Relaxed structures: Fdd2 Sr3As4(110) on Cmcm SnSe(010)

1 cell of Sr3As4(110) on 4 of SnSe(010), with [001] along [101]; the film is strained by +3.2% and +0.2% in the plane and −0.8% along its normal. The learned potential PET-MAD placed the film on the substrate, for up to three pairs of terminations. DFT then relaxed up to 6 Å on each side of the interface, with the rest of the substrate held and the rest of the film rigid, and the same atoms of each slab alone.

The interface (32 As, 32 Se, 32 Sn and 24 Sr atoms), relaxed in r2SCAN+rVV10:
120
Lattice="4.2284 4.2553 0 -8.4568 8.5105 0 0 0 60.48" pbc="T T F"
Sn -3.308 4.089 7.712
Sn 0.921 4.089 7.712
Sn -7.536 8.344 7.712
Sn -3.308 8.344 7.712
Se -1.036 2.057 7.958
Se -5.265 6.312 7.958
Se -1.036 6.312 7.958
Se -5.265 10.567 7.958
Se -3.156 4.179 10.413
Se 1.073 4.179 10.413
Se -7.384 8.434 10.413
Se -3.156 8.434 10.413
Sn -1.209 1.94 10.661
Sn -5.438 6.195 10.661
Sn -1.209 6.195 10.661
Sn -5.438 10.45 10.661
Sn 1.057 2.128 13.649
Sn -3.171 6.383 13.649
Sn 1.057 6.383 13.649
Sn -3.171 10.638 13.649
Se -1.057 4.255 13.895
Se 3.171 4.255 13.895
Se -5.285 8.511 13.895
Se -1.057 8.511 13.895
Se 1.057 2.128 16.355
Se -3.171 6.383 16.355
Se 1.057 6.383 16.355
Se -3.171 10.638 16.355
Sn -1.057 4.255 16.601
Sn 3.171 4.255 16.601
Sn -5.285 8.511 16.601
Sn -1.057 8.511 16.601
Sn -3.171 4.255 19.518
Sn 1.057 4.255 19.518
Sn -7.4 8.511 19.518
Sn -3.171 8.511 19.518
Se -1.057 2.128 19.764
Se -5.285 6.383 19.764
Se -1.057 6.383 19.764
Se -5.285 10.638 19.764
Se -3.171 4.255 22.224
Se 1.057 4.255 22.224
Se -7.4 8.511 22.224
Se -3.171 8.511 22.224
Sn -1.057 2.128 22.47
Sn -5.285 6.383 22.47
Sn -1.057 6.383 22.47
Sn -5.285 10.638 22.47
Sn -3.21 6.886 25.28
Sn 0.858 6.871 25.41
Se -1.14 8.73 25.387
Sn -3.453 10.987 25.426
Sn 0.743 2.537 25.633
Se -5.274 8.87 25.725
Se -1.301 4.413 25.812
Se 2.956 4.358 25.794
Se -3.16 6.793 28.012
Se -3.016 10.959 28.182
Se 0.868 6.343 28.309
Sn -1.245 8.792 28.348
Se 0.721 2.313 28.431
Sn -5.192 8.551 28.384
Sn 2.978 4.561 28.487
Sn -1.1 4.453 28.697
As -2.466 8.276 30.751
Sr -4.493 10.606 31.101
Sr 0.603 7.505 31.22
As 1.786 4.45 32.012
As -0.685 4.743 31.984
As -1.4 9.908 32.215
Sr 0.071 1.931 33.137
Sr -3.114 7.137 33.347
As -5.539 9.408 33.832
As 2.836 3.403 34.076
As -0.319 8.637 34.11
Sr 0.451 5.546 34.934
Sr -2.72 10.794 34.986
As -1.058 2.863 35.975
As -1.675 7.748 35.989
Sr -6.495 10.359 36.838
Sr -3.271 5.038 36.876
As -5.42 7.415 37.739
As -0.172 4.264 37.8
As -3.679 11.86 37.792
Sr 2.543 5.778 38.745
Sr -2.742 8.978 38.743
As 1.037 3.057 39.686
As 0.133 8.074 39.703
As -4.292 6.299 39.753
Sr -6.654 8.442 40.613
Sr -1.347 5.215 40.651
As -0.369 2.172 41.519
As -3.945 10.023 41.646
Sr 2.299 3.688 42.547
Sr -0.925 9.009 42.508
As 0.149 6.066 43.409
As -2.337 6.255 43.463
As -3.059 11.424 43.471
Sr -1.401 3.373 44.414
Sr -4.572 8.683 44.416
As 1.474 2.469 45.374
As 1.278 4.949 45.424
As -1.85 10.218 45.357
Sr -1.084 7.092 46.284
Sr -4.234 12.376 46.322
As -3.256 9.332 47.189
As -2.603 4.418 47.317
Sr 0.388 3.443 48.154
Sr -4.814 6.583 48.225
As -1.681 5.853 49.103
As -6.941 8.991 49.106
As 3.228 4.831 49.269
Sr -4.178 10.446 49.956
Sr 1.006 7.417 50.101
As -0.383 4.765 51.003
As -1.394 9.722 51.12
As -5.96 7.951 51.217
Sr 0.154 1.738 51.802
Sr -2.863 6.717 51.921
As -1.806 3.898 52.774

The strained slab of Fdd2 Sr3As4(110) alone (32 As and 24 Sr atoms), relaxed in r2SCAN+rVV10:
56
Lattice="4.2284 4.2553 0 -8.4568 8.5105 0 0 0 35.84" pbc="T T F"
As -2.262 8.575 6.739
Sr 0.559 7.524 7.567
Sr -4.359 10.556 7.689
As 1.773 4.401 8.272
As -0.694 4.762 8.371
As -5.57 5.734 8.466
Sr -2.947 7.163 9.418
Sr 0.048 1.961 9.522
As -5.534 9.414 10.22
As 2.84 3.421 10.384
As -0.308 8.699 10.412
Sr 0.436 5.575 11.26
Sr -2.66 10.773 11.336
As -1.06 2.883 12.302
As -1.706 7.753 12.253
Sr -3.274 5.058 13.204
Sr -6.498 10.379 13.165
As -0.175 4.284 14.127
As -5.423 7.436 14.066
As -3.681 11.88 14.12
Sr 2.541 5.798 15.073
Sr -2.745 8.998 15.07
As 1.034 3.078 16.014
As 0.13 8.094 16.03
As -4.294 6.319 16.081
Sr -6.657 8.462 16.94
Sr -1.35 5.235 16.979
As -0.372 2.192 17.846
As -3.947 10.044 17.973
Sr -0.928 9.029 18.836
Sr 2.296 3.709 18.875
As 0.147 6.086 19.737
As -2.34 6.275 19.791
As -3.062 11.445 19.798
Sr -1.404 3.393 20.741
Sr -4.575 8.703 20.744
As 1.471 2.489 21.701
As -1.853 10.238 21.685
As 1.276 4.969 21.752
Sr -1.087 7.112 22.611
Sr -4.237 12.396 22.65
As -3.259 9.353 23.517
As -2.606 4.438 23.644
Sr 0.385 3.463 24.482
Sr -4.817 6.603 24.553
As -1.684 5.873 25.43
As -6.944 9.011 25.434
As 3.225 4.851 25.596
Sr -4.181 10.467 26.284
Sr 1.004 7.437 26.429
As -0.386 4.785 27.33
As -1.397 9.743 27.447
As -5.962 7.971 27.544
Sr 0.151 1.758 28.13
Sr -2.866 6.737 28.248
As -1.809 3.918 29.102
